Relaxed point defects in AgLiAl2Zn4O8 (P21)

Each is one defect in a periodic cell, named by the atoms that it adds and removes. Nearby atoms may have rearranged, and its site needn't be the most stable one. Unless it was free, the lattice is the bulk crystal's, which may come from another functional.

One O vacancy (Ag8Al16Li8O63Zn32, charge +2), relaxed in r2SCAN:
127
Lattice="0.0005 0 10.8721 0.0002 -10.3758 5.4361 13.1023 0 0.0463" pbc="T T T"
O 4.977 -0.632 0.748
O 11.396 -0.253 0.798
O 8.154 -0.841 1.005
O 1.675 -0.88 1.267
O 3.237 -3.247 1.742
O 0.373 -3.339 1.839
O 6.611 -3.223 1.772
Zn 3.388 -0.045 1.76
Zn 6.531 -0.032 1.817
Zn 9.719 -0.008 1.843
Zn 13.096 -0.03 1.803
O 9.431 -3.28 1.878
O 12.749 -5.952 3.609
O 3.706 -5.906 3.578
Zn 0.05 -2.622 3.648
Zn 3.386 -2.649 3.63
O 3.679 -0.701 3.599
O 12.705 -0.734 3.611
O 6.513 -5.815 3.697
O 9.807 -5.847 3.681
Zn 6.546 -2.621 3.658
Zn 9.667 -2.573 3.701
O 6.496 -0.633 3.703
O 9.839 -0.629 3.721
Al 11.321 -5.15 4.04
O 11.405 -3.457 4.243
Ag 1.696 -5.197 4.415
Ag 1.64 -0.029 4.429
Al 5.042 -5.235 4.495
O 4.96 -3.464 4.481
Al 11.334 -0.081 4.497
Al 5.031 -0.044 4.516
Li 8.14 -5.219 4.581
Li 8.142 -0.053 4.599
O 8.128 -8.391 4.731
O 1.708 -8.074 4.676
O 8.13 -3.217 4.734
O 1.697 -2.901 4.692
O 4.987 -5.845 6.153
O 4.975 -0.636 6.179
O 11.396 -0.507 6.214
Li 4.94 -7.865 6.309
Li 4.934 -2.636 6.313
Al 1.774 -7.814 6.419
Al 8.068 -7.81 6.391
O 8.125 -6.026 6.411
Al 1.787 -2.594 6.427
Al 8.039 -2.61 6.386
O 8.135 -0.853 6.433
Ag 11.458 -7.748 6.504
Ag 11.446 -3.014 6.581
O 1.761 -6.067 6.666
O 1.689 -0.872 6.706
O 0.349 -8.448 7.25
O 3.234 -8.449 7.176
O 6.625 -8.409 7.212
Zn 3.459 -5.207 7.186
Zn 6.476 -5.211 7.243
O 3.243 -3.248 7.183
O 6.6 -3.229 7.21
Zn 9.75 -0.086 7.247
Zn 13.054 -0.102 7.208
Zn 3.397 -0.04 7.204
O 9.468 -8.389 7.301
O 0.405 -3.291 7.306
O 9.389 -3.273 7.342
Zn 6.528 -0.036 7.258
Zn 9.369 -5.172 7.545
Zn 0.392 -5.169 7.577
O 3.693 -5.892 9.014
O 3.693 -0.712 9.036
Zn 0.012 -7.92 9.143
Zn 3.391 -7.852 9.058
Zn 6.553 -7.817 9.099
O 12.673 -5.983 9.103
O 6.507 -5.812 9.124
Zn 3.383 -2.651 9.078
Zn 6.556 -2.621 9.105
O 12.701 -0.677 9.081
O 6.507 -0.635 9.146
Zn 9.72 -7.859 9.2
O 9.833 -5.856 9.247
Zn 0.01 -2.568 9.167
Zn 9.719 -2.553 9.207
O 9.863 -0.602 9.172
O 11.415 -3.479 9.594
O 11.409 -8.707 9.697
O 4.962 -8.647 9.914
Al 5.037 -5.232 9.945
Al 11.332 -5.201 9.934
O 4.963 -3.462 9.913
Ag 1.67 -0.024 9.864
Ag 1.719 -5.236 9.979
Al 5.04 -0.048 9.955
Li 8.153 -0.036 10.031
O 1.71 -8.072 10.118
Li 8.1 -5.242 10.1
O 1.688 -2.933 10.131
O 8.116 -8.418 10.163
O 8.141 -3.212 10.174
O 4.975 -5.822 11.605
O 11.398 -5.461 11.684
Li 4.936 -7.847 11.753
Al 8.051 -7.85 11.833
Li 4.938 -2.649 11.752
Al 8.068 -2.612 11.84
Al 1.776 -7.847 11.874
Ag 11.467 -7.816 11.938
O 8.102 -6.074 11.86
Al 1.756 -2.617 11.88
Ag 11.465 -2.565 11.877
O 1.716 -6.109 12.164
O 3.256 -8.452 12.615
Zn 0.045 -5.259 12.558
Zn 3.409 -5.215 12.637
Zn 9.647 -5.224 12.611
O 0.382 -8.553 12.686
O 9.428 -8.5 12.723
O 6.596 -8.423 12.652
Zn 6.513 -5.217 12.69
Zn 0.048 -7.901 14.514
Zn 3.396 -7.853 14.498
Zn 6.548 -7.812 14.532
Zn 9.686 -7.854 14.554
O 11.409 -8.588 15.136
Al 11.335 -10.343 15.362
O 4.967 -8.653 15.357

One O vacancy (Ag8Al16Li8O63Zn32, charge +1, atomic moments summing to 0.7 μB), relaxed in r2SCAN:
127
Lattice="0.0005 0 10.8721 0.0002 -10.3758 5.4361 13.1023 0 0.0463" pbc="T T T"
O 4.978 -0.608 0.757
O 11.396 -0.332 0.803
O 8.165 -0.838 1.02
O 1.661 -0.87 1.286
O 3.238 -3.236 1.745
O 0.385 -3.352 1.845
O 6.614 -3.215 1.775
Zn 3.376 -0.038 1.767
Zn 6.547 -0.029 1.824
Zn 13.064 -0.003 1.802
O 9.425 -3.298 1.885
O 12.722 -5.973 3.59
O 3.678 -5.882 3.596
Zn 3.38 -2.65 3.635
O 12.703 -0.758 3.612
O 3.681 -0.7 3.603
O 9.823 -5.861 3.704
O 6.496 -5.813 3.698
Zn 0.021 -2.663 3.653
Zn 6.557 -2.621 3.664
Zn 9.71 -2.614 3.704
O 9.847 -0.65 3.722
O 6.497 -0.629 3.711
Al 11.332 -5.256 4.324
O 11.41 -3.519 4.257
Ag 1.625 -0.045 4.432
Ag 1.628 -5.22 4.451
Al 5.03 -5.229 4.51
O 4.963 -3.455 4.482
Al 11.339 -0.089 4.496
Al 5.03 -0.038 4.518
Li 8.145 -5.233 4.582
Li 8.159 -0.064 4.601
O 8.127 -8.396 4.73
O 1.706 -8.079 4.685
O 8.135 -3.218 4.734
O 1.698 -2.913 4.693
O 4.983 -5.823 6.176
O 4.976 -0.621 6.185
O 11.397 -0.525 6.219
Li 4.94 -7.853 6.327
Li 4.937 -2.638 6.319
Al 1.73 -7.809 6.432
Al 8.106 -7.81 6.392
Ag 11.442 -7.178 6.391
O 8.139 -6.028 6.423
Al 1.78 -2.621 6.435
Al 8.051 -2.63 6.395
O 8.141 -0.866 6.444
Ag 11.447 -2.98 6.568
O 1.717 -6.066 6.71
O 1.69 -0.892 6.715
O 0.255 -8.424 7.201
O 3.198 -8.444 7.192
O 6.659 -8.408 7.221
Zn 3.416 -5.215 7.205
O 3.251 -3.248 7.187
O 6.6 -3.225 7.214
Zn 13.06 -0.111 7.221
Zn 3.386 -0.034 7.208
Zn 9.752 -10.367 7.278
O 9.551 -8.379 7.251
Zn 0.069 -5.25 7.27
Zn 6.521 -5.216 7.255
Zn 9.65 -5.246 7.341
O 0.408 -3.339 7.299
O 9.391 -3.307 7.342
Zn 9.752 -0.095 7.266
Zn 6.537 -0.032 7.259
O 3.685 -5.887 9.035
O 3.694 -0.705 9.039
Zn 0 -7.897 9.103
Zn 3.374 -7.84 9.073
Zn 6.567 -7.809 9.106
O 12.696 -5.955 9.061
O 6.501 -5.812 9.141
Zn 3.38 -2.651 9.081
Zn 0.02 -2.608 9.14
Zn 6.56 -2.619 9.105
O 12.699 -0.698 9.082
Zn 9.74 -7.849 9.156
O 9.856 -5.855 9.179
Zn 9.719 -2.576 9.193
O 6.504 -0.626 9.151
O 9.868 -0.612 9.181
O 11.415 -3.482 9.592
O 11.415 -8.713 9.708
O 4.964 -8.639 9.907
Ag 1.644 -5.231 9.909
Al 11.339 -5.21 9.906
O 4.966 -3.454 9.918
Ag 1.659 -0.03 9.876
Al 5.033 -5.226 9.954
Al 5.037 -0.035 9.958
Li 8.162 -0.04 10.042
O 1.688 -8.094 10.117
Li 8.149 -5.238 10.05
O 1.698 -2.907 10.135
O 8.143 -8.412 10.157
O 8.137 -3.197 10.177
O 4.974 -5.808 11.62
O 11.4 -5.489 11.65
Li 4.939 -7.837 11.755
Al 8.077 -7.84 11.83
Li 4.939 -2.641 11.758
Al 8.08 -2.612 11.847
Al 1.76 -7.838 11.871
Ag 11.471 -7.822 11.935
O 8.136 -6.065 11.866
Al 1.751 -2.61 11.886
Ag 11.468 -2.617 11.883
O 1.698 -6.1 12.149
O 3.247 -8.442 12.615
O 6.612 -8.416 12.644
Zn 0.006 -5.265 12.588
Zn 3.385 -5.211 12.637
O 0.383 -8.564 12.7
O 9.434 -8.512 12.737
Zn 6.536 -5.214 12.684
Zn 9.707 -5.24 12.671
Zn 0.031 -7.908 14.527
Zn 3.383 -7.834 14.503
Zn 6.558 -7.809 14.532
Zn 9.709 -7.856 14.569
O 11.412 -8.597 15.214
Al 11.342 -10.359 15.387
O 4.964 -8.638 15.354

One Zn vacancy (Ag8Al16Li8O64Zn31, charge -2), relaxed in r2SCAN:
127
Lattice="0.0005 0 10.8721 0.0002 -10.3758 5.4361 13.1023 0 0.0463" pbc="T T T"
O 4.991 -0.614 0.743
O 11.395 -0.322 0.792
O 8.146 -0.814 1
O 1.704 -0.942 1.299
O 3.278 -3.257 1.752
O 6.602 -3.187 1.767
Zn 3.384 -0.065 1.781
Zn 13.081 -0.141 1.812
Zn 6.544 -0.001 1.819
O 0.419 -3.391 1.861
O 9.4 -3.252 1.858
O 12.631 -5.964 3.572
O 9.747 -5.851 3.624
O 3.614 -5.824 3.649
Zn 3.373 -2.67 3.64
O 12.679 -0.835 3.622
O 3.714 -0.716 3.61
O 6.466 -5.793 3.695
Zn 0.016 -2.752 3.698
Zn 6.565 -2.601 3.659
Zn 9.711 -2.617 3.696
O 9.833 -0.653 3.725
O 6.512 -0.603 3.708
O 11.37 -3.519 4.14
Al 11.232 -5.259 4.394
Ag 1.592 -0.067 4.39
Al 5.003 -5.205 4.519
O 4.982 -3.431 4.487
Al 11.337 -0.1 4.489
Al 5.043 -0.016 4.516
Li 8.146 -5.241 4.603
Li 8.179 -0.027 4.593
O 8.121 -8.381 4.726
O 1.704 -8.14 4.724
O 8.12 -3.197 4.733
O 1.731 -2.905 4.696
Ag 1.264 -5.226 4.85
O 11.096 -5.582 6.079
O 5.002 -5.792 6.181
O 5.003 -0.583 6.187
O 11.414 -0.403 6.226
Li 4.948 -7.813 6.328
Li 4.957 -2.601 6.309
Al 8.089 -7.793 6.396
O 8.074 -6.027 6.435
Al 1.806 -2.584 6.446
Al 8.077 -2.606 6.397
O 8.148 -0.835 6.431
Al 1.818 -7.841 6.48
Ag 11.857 -7.505 6.582
Ag 11.584 -3.003 6.567
O 1.757 -0.828 6.663
O 1.837 -6.148 6.783
O 3.311 -8.489 7.206
O 6.621 -8.393 7.211
Zn 3.408 -5.177 7.185
O 3.318 -3.194 7.17
O 6.604 -3.18 7.209
Zn 13.097 -0.142 7.25
Zn 9.751 -10.358 7.28
O 0.48 -8.633 7.328
O 9.455 -8.427 7.291
Zn 6.523 -5.181 7.269
Zn 9.681 -5.243 7.299
O 9.407 -3.261 7.325
O 0.482 -3.233 7.318
Zn 9.776 -0.064 7.261
O 3.709 -5.859 9.049
O 3.702 -0.686 9.038
Zn 0.037 -7.883 9.13
Zn 3.379 -7.802 9.072
Zn 6.578 -7.781 9.096
Zn 9.772 -7.806 9.124
Zn 0.027 -2.725 9.099
Zn 3.365 -2.643 9.076
Zn 6.559 -2.586 9.094
Zn 9.737 -2.602 9.15
O 12.704 -0.765 9.097
O 6.509 -0.588 9.146
O 12.638 -6.066 9.24
O 6.496 -5.783 9.159
O 9.8 -5.823 9.191
O 9.852 -0.629 9.172
Ag 1.514 -5.234 9.364
O 11.412 -8.744 9.645
O 11.392 -3.485 9.677
O 4.982 -8.62 9.917
Al 11.314 -5.233 9.919
O 4.977 -3.426 9.924
Ag 1.623 -0.069 9.898
Al 11.344 -0.018 9.922
Al 5.03 -5.199 9.977
Li 8.151 -5.213 10.034
Al 5.035 -0.01 9.955
Li 8.178 -0.018 10.034
O 1.754 -8.166 10.145
O 1.734 -2.927 10.143
O 8.143 -8.388 10.151
O 8.119 -3.173 10.163
O 4.961 -5.784 11.64
O 11.333 -5.482 11.681
Li 4.938 -7.805 11.759
Al 8.081 -7.807 11.818
O 8.091 -6.034 11.838
Li 4.934 -2.636 11.754
Al 8.063 -2.582 11.825
Al 1.771 -7.822 11.879
Ag 11.522 -7.814 11.873
Al 1.779 -2.679 11.883
Ag 11.511 -2.638 11.919
O 1.678 -6.09 12.108
O 6.614 -8.384 12.641
Zn 13.075 -5.307 12.626
Zn 3.411 -10.357 12.653
Zn 6.564 -10.374 12.691
O 0.417 -8.57 12.733
O 9.427 -8.484 12.722
O 3.272 -8.389 12.651
Zn 3.328 -5.241 12.665
Zn 6.524 -5.19 12.691
Zn 9.671 -5.204 12.663
Zn 3.345 -7.764 14.547
Zn 6.561 -7.786 14.534
Zn 0.017 -7.865 14.558
Zn 9.729 -7.819 14.567
O 11.404 -8.667 15.077
O 4.959 -8.613 15.352

One Zn vacancy (Ag8Al16Li8O64Zn31, charge -1, atomic moments summing to 0.9 μB), relaxed in r2SCAN:
127
Lattice="0.0005 0 10.8721 0.0002 -10.3758 5.4361 13.1023 0 0.0463" pbc="T T T"
O 4.99 -0.615 0.743
O 11.398 -0.327 0.803
O 8.151 -0.821 1.002
O 1.701 -0.949 1.242
O 3.27 -3.258 1.743
O 6.603 -3.194 1.765
Zn 3.378 -0.075 1.767
Zn 13.092 -0.14 1.804
Zn 6.545 -0.01 1.819
O 0.41 -3.384 1.853
O 9.402 -3.267 1.859
O 12.667 -5.937 3.609
O 3.607 -5.828 3.643
Zn 3.373 -2.668 3.629
O 12.696 -0.808 3.624
O 3.709 -0.714 3.602
O 6.466 -5.801 3.691
O 9.786 -5.847 3.657
Zn 0.025 -2.729 3.678
Zn 6.561 -2.606 3.657
Zn 9.706 -2.615 3.69
O 6.508 -0.608 3.709
O 9.836 -0.65 3.727
O 11.382 -3.484 4.154
Al 11.263 -5.221 4.413
Ag 1.614 -0.064 4.394
Al 5.007 -5.209 4.508
O 4.974 -3.436 4.486
Al 11.339 -0.113 4.499
Al 5.04 -0.02 4.515
Li 8.147 -5.24 4.595
Li 8.173 -0.033 4.594
O 8.125 -8.383 4.73
O 1.701 -8.09 4.741
O 8.12 -3.2 4.73
O 1.726 -2.911 4.692
Ag 1.411 -5.243 4.802
O 11.158 -5.472 6.131
O 5.002 -5.805 6.17
O 4.993 -0.584 6.187
O 11.418 -0.48 6.235
Li 4.954 -7.832 6.327
Li 4.949 -2.603 6.311
Al 8.097 -7.798 6.399
O 8.086 -6.029 6.432
Al 1.793 -2.582 6.438
Al 8.068 -2.603 6.391
O 8.144 -0.834 6.431
Al 1.8 -7.831 6.501
Ag 11.801 -7.46 6.578
Ag 11.557 -3.007 6.603
O 1.746 -0.829 6.667
O 1.808 -6.129 6.843
O 3.291 -8.488 7.208
O 6.634 -8.399 7.217
Zn 3.43 -5.169 7.153
O 3.293 -3.199 7.173
O 6.604 -3.19 7.207
Zn 9.749 -10.362 7.281
O 0.433 -8.61 7.317
O 9.484 -8.415 7.283
Zn 6.526 -5.187 7.262
Zn 9.659 -5.237 7.309
O 0.446 -3.229 7.3
O 9.412 -3.247 7.317
Zn 9.77 -0.074 7.265
Zn 13.098 -0.122 7.251
Zn 6.557 -0.001 7.255
O 3.68 -5.839 9.049
O 3.691 -0.691 9.042
Zn 0.004 -7.913 9.14
Zn 3.392 -7.818 9.073
Zn 6.58 -7.787 9.101
Zn 9.757 -7.819 9.135
Zn 0.032 -2.697 9.102
Zn 3.356 -2.647 9.082
Zn 6.557 -2.591 9.093
O 12.71 -0.741 9.101
O 6.504 -0.595 9.144
O 12.644 -6.051 9.192
O 6.48 -5.79 9.153
O 9.81 -5.832 9.189
Zn 9.729 -2.59 9.16
O 9.864 -0.618 9.177
Ag 1.517 -5.371 9.276
O 11.4 -8.745 9.697
O 11.398 -3.482 9.652
O 4.979 -8.622 9.918
Al 11.313 -5.223 9.915
O 4.971 -3.425 9.921
Ag 1.633 -0.037 9.872
Al 11.347 -0.004 9.94
Al 5.024 -5.194 9.978
Li 8.147 -5.224 10.04
Al 5.034 -0.018 9.955
Li 8.174 -0.022 10.035
O 1.738 -8.145 10.131
O 1.718 -3.036 10.125
O 8.142 -8.392 10.16
O 8.121 -3.18 10.161
O 4.959 -5.788 11.636
O 11.353 -5.485 11.672
Li 4.942 -7.808 11.763
Al 8.083 -7.813 11.829
Li 4.936 -2.636 11.754
Al 8.065 -2.592 11.826
Al 1.765 -7.81 11.87
Ag 11.503 -7.813 11.91
O 8.108 -6.041 11.851
Al 1.772 -2.696 11.859
Ag 11.498 -2.638 11.91
O 1.674 -6.066 12.046
O 3.258 -8.385 12.646
O 6.615 -8.389 12.645
Zn 13.081 -5.298 12.646
Zn 3.407 -10.358 12.651
O 0.411 -8.549 12.736
O 9.432 -8.492 12.736
Zn 3.33 -5.238 12.654
Zn 6.529 -5.195 12.686
Zn 9.688 -5.216 12.679
Zn 3.354 -7.779 14.545
Zn 6.564 -7.794 14.537
Zn 0.017 -7.849 14.562
Zn 9.731 -7.818 14.579
O 11.413 -8.637 15.146
O 4.957 -8.621 15.351

One Al vacancy (Ag8Al15Li8O64Zn32, charge -3), relaxed in r2SCAN:
127
Lattice="0.0005 0 10.8721 0.0002 -10.3758 5.4361 13.1023 0 0.0463" pbc="T T T"
O 4.981 -0.58 0.75
O 11.398 -0.492 0.765
O 8.114 -0.856 0.994
O 1.738 -0.898 1.288
O 3.307 -3.226 1.753
O 6.58 -3.2 1.768
Zn 13.052 -0.189 1.755
Zn 9.767 -0.135 1.815
O 0.47 -3.342 1.891
O 9.383 -3.278 1.889
O 3.705 -5.858 3.627
Zn 3.401 -2.605 3.629
Zn 6.566 -2.596 3.649
O 12.691 -0.81 3.613
O 3.699 -0.655 3.601
O 6.494 -5.786 3.729
Zn 0.001 -2.719 3.678
Zn 9.735 -2.675 3.703
O 9.836 -0.704 3.729
O 6.493 -0.604 3.7
O 12.773 -5.978 3.829
O 9.828 -5.873 3.832
O 11.411 -3.517 4.233
Ag 1.574 -0.058 4.425
Al 11.331 -5.253 4.531
Ag 1.668 -5.176 4.527
O 4.971 -3.425 4.486
Al 11.325 -0.11 4.473
Al 5.04 -5.198 4.557
Li 8.179 -5.244 4.647
Li 8.174 -0.056 4.595
O 8.131 -8.419 4.731
O 1.74 -8.103 4.685
O 8.099 -3.199 4.717
O 1.744 -2.843 4.679
O 4.962 -5.766 6.223
O 4.982 -0.579 6.175
O 11.4 -0.372 6.21
Li 4.96 -7.785 6.342
O 11.371 -5.494 6.27
Li 4.946 -2.618 6.31
Al 1.773 -7.816 6.432
Al 8.102 -7.81 6.396
O 8.116 -6.048 6.387
Al 1.802 -2.591 6.429
Al 8.045 -2.618 6.384
O 8.129 -0.845 6.428
Ag 11.494 -7.795 6.545
Ag 11.47 -2.689 6.589
O 1.688 -6.087 6.699
O 1.703 -0.858 6.72
Zn 3.386 -10.353 7.212
O 0.45 -8.666 7.214
O 3.276 -8.388 7.2
O 6.621 -8.376 7.225
Zn 3.336 -5.201 7.245
O 0.482 -3.362 7.239
O 3.293 -3.204 7.168
O 6.57 -3.195 7.198
Zn 13.059 -0.012 7.22
Zn 6.562 -10.357 7.254
O 9.42 -8.579 7.271
Zn 6.599 -5.217 7.278
O 9.353 -3.294 7.284
Zn 9.752 -0.027 7.268
Zn 13.024 -5.251 7.382
Zn 9.792 -5.231 7.438
Zn 0.103 -7.985 9.043
O 12.723 -6.184 8.987
O 3.704 -0.669 9.032
O 12.753 -0.71 9.048
Zn 6.632 -7.753 9.123
Zn 9.728 -7.812 9.106
Zn 3.379 -7.741 9.098
O 9.406 -5.991 9.08
O 3.571 -5.792 9.103
Zn 0.04 -2.672 9.08
Zn 9.726 -2.688 9.148
Zn 3.385 -2.627 9.06
Zn 6.564 -2.605 9.084
O 6.5 -0.601 9.138
O 6.403 -5.784 9.156
O 9.837 -0.649 9.153
O 11.438 -3.437 9.254
O 11.415 -8.778 9.579
Al 5.042 -10.359 9.948
O 4.979 -8.591 9.907
O 4.962 -3.408 9.932
Al 11.342 -0.101 9.912
Ag 1.63 -0.033 9.896
Al 4.964 -5.183 9.969
Ag 1.134 -5.117 9.988
Li 8.187 -0.05 10.028
Al 5.044 -0.005 9.954
Li 8.128 -5.229 10.073
O 1.769 -2.899 10.146
O 8.101 -8.48 10.207
O 1.776 -8.17 10.165
O 8.091 -3.187 10.166
Ag 11.446 -7.209 11.13
Ag 11.512 -3.108 11.454
O 4.966 -5.784 11.632
Li 4.951 -2.604 11.744
Li 4.953 -7.806 11.752
Al 8.094 -7.827 11.845
Al 8.062 -2.625 11.833
Al 1.773 -7.811 11.894
O 8.095 -6.054 11.924
Al 1.805 -2.631 11.894
O 11.434 -5.392 12.142
O 1.745 -6.078 12.189
Zn 3.386 -10.373 12.637
O 3.282 -8.408 12.634
Zn 6.56 -10.37 12.685
O 0.401 -8.504 12.72
O 6.599 -8.384 12.663
Zn 3.398 -5.2 12.667
Zn 6.524 -5.198 12.708
O 9.43 -8.48 12.759
Zn 0.063 -5.291 12.807
Zn 9.676 -5.255 12.79
Zn 3.387 -7.807 14.519
Zn 13.094 -7.898 14.578
Zn 6.598 -7.782 14.55
Zn 9.764 -7.842 14.568
O 11.417 -8.721 15.157
O 4.98 -8.61 15.367

One Al vacancy (Ag8Al15Li8O64Zn32, charge -2, atomic moments summing to 0.9 μB), relaxed in r2SCAN:
127
Lattice="0.0005 0 10.8721 0.0002 -10.3758 5.4361 13.1023 0 0.0463" pbc="T T T"
O 4.979 -0.595 0.744
O 11.402 -0.576 0.743
O 8.11 -0.867 0.981
O 1.73 -0.893 1.285
O 3.302 -3.236 1.761
O 6.559 -3.213 1.777
Zn 9.758 -0.161 1.802
Zn 13.06 -0.169 1.752
Zn 6.551 -0.009 1.82
O 0.472 -3.327 1.912
O 9.335 -3.266 1.957
O 3.698 -5.868 3.622
Zn 3.388 -2.63 3.646
O 12.679 -0.78 3.601
O 3.694 -0.68 3.6
O 12.727 -5.978 3.747
O 6.497 -5.794 3.729
Zn 0.006 -2.69 3.698
Zn 6.568 -2.623 3.667
O 9.839 -0.672 3.724
O 6.496 -0.628 3.703
O 9.842 -5.872 3.815
Zn 9.725 -2.642 3.763
O 11.41 -3.504 4.239
Ag 1.584 -0.068 4.43
Ag 1.636 -5.21 4.506
Al 5.036 -5.211 4.549
Al 11.336 -5.243 4.533
O 4.967 -3.438 4.5
Al 11.326 -0.057 4.468
Al 5.039 -0.017 4.514
Li 8.161 -0.074 4.605
O 8.124 -8.414 4.702
O 1.714 -8.088 4.67
Li 8.179 -5.256 4.653
O 1.728 -2.878 4.701
O 8.105 -3.214 4.753
O 4.969 -5.788 6.215
O 4.986 -0.6 6.181
O 11.398 -0.375 6.195
Li 4.948 -7.808 6.325
O 11.386 -5.492 6.277
Li 4.945 -2.639 6.326
Al 1.761 -7.822 6.418
Al 8.083 -7.836 6.371
O 8.135 -6.072 6.421
Al 1.779 -2.612 6.449
Al 8.066 -2.636 6.419
O 8.15 -0.862 6.445
Ag 11.476 -7.798 6.529
Ag 11.464 -2.679 6.596
O 1.675 -6.094 6.71
O 1.694 -0.874 6.717
Zn 3.39 -10.371 7.21
O 0.423 -8.645 7.207
O 9.411 -8.606 7.233
O 3.261 -8.405 7.181
O 6.612 -8.399 7.21
Zn 3.344 -5.218 7.226
O 3.272 -3.229 7.182
O 6.588 -3.216 7.22
Zn 3.38 -0.011 7.194
Zn 6.582 -5.231 7.274
O 0.44 -3.365 7.276
O 9.384 -3.328 7.324
Zn 6.562 -0.017 7.251
Zn 9.77 -5.286 7.436
Zn 13.029 -5.277 7.404
Zn 0.102 -7.967 9.035
O 3.708 -0.682 9.022
O 12.77 -0.683 9.018
Zn 9.64 -7.884 9.055
Zn 3.38 -7.789 9.078
Zn 6.588 -7.787 9.108
O 12.792 -6.12 9.082
O 9.57 -6.01 9.146
O 3.633 -5.839 9.073
Zn 0.078 -2.645 9.096
Zn 3.398 -2.633 9.068
Zn 6.569 -2.617 9.104
O 6.504 -0.616 9.141
O 9.832 -0.634 9.13
O 6.451 -5.808 9.158
Zn 9.717 -2.673 9.158
O 11.406 -8.718 9.587
O 11.457 -3.229 9.594
O 4.97 -8.623 9.906
Ag 1.435 -5.169 9.891
O 4.969 -3.434 9.935
Al 11.348 -0.12 9.885
Ag 1.651 -0.027 9.894
Al 5.044 -0.016 9.948
Al 5.002 -5.208 9.967
Li 8.182 -0.054 10.015
O 1.769 -8.166 10.147
Li 8.178 -5.253 10.06
O 8.082 -8.483 10.193
O 8.104 -3.21 10.185
O 1.768 -2.88 10.152
Ag 11.348 -6.877 10.885
O 4.969 -5.808 11.63
Li 4.949 -7.829 11.748
Ag 11.436 -2.938 11.725
Al 8.103 -7.824 11.833
Li 4.938 -2.619 11.752
Al 8.037 -2.635 11.848
Al 1.755 -7.81 11.88
O 8.109 -6.048 11.916
Al 1.807 -2.628 11.902
O 11.411 -5.119 12.018
O 1.729 -6.075 12.176
Zn 13.063 -10.365 12.625
O 3.258 -8.42 12.624
Zn 9.762 -10.368 12.688
O 0.356 -8.474 12.68
O 6.621 -8.403 12.651
O 9.485 -8.432 12.714
Zn 3.395 -5.209 12.66
Zn 6.521 -5.211 12.705
Zn 0.055 -5.271 12.757
Zn 9.662 -5.239 12.811
Zn 3.374 -7.818 14.507
Zn 6.579 -7.789 14.529
Zn 9.766 -7.853 14.56
Zn 13.075 -7.907 14.554
O 11.409 -8.731 15.183
O 4.972 -8.62 15.351
